Relaxed surfaces of C (R-3m)

Miller indices refer to the conventional cell with roughly a = 2.5 Å, c = 24.8 Å. A slab's termination, or an adsorbate's site, needn't be the most stable one. Unless it was free, the lattice is the bulk crystal's, which may come from another functional.

A (0001) slab (C8), relaxed in r2SCAN+D4:
8
Lattice="2.4531 0 0 -1.2266 2.1245 0 0 0 23.339" pbc="T T F"
C 0 0 6.51
C 1.227 0.708 6.51
C 0 0 9.888
C 0 1.416 9.888
C 0 0 13.451
C 0 1.416 13.451
C 1.227 0.708 16.829
C 0 1.416 16.829
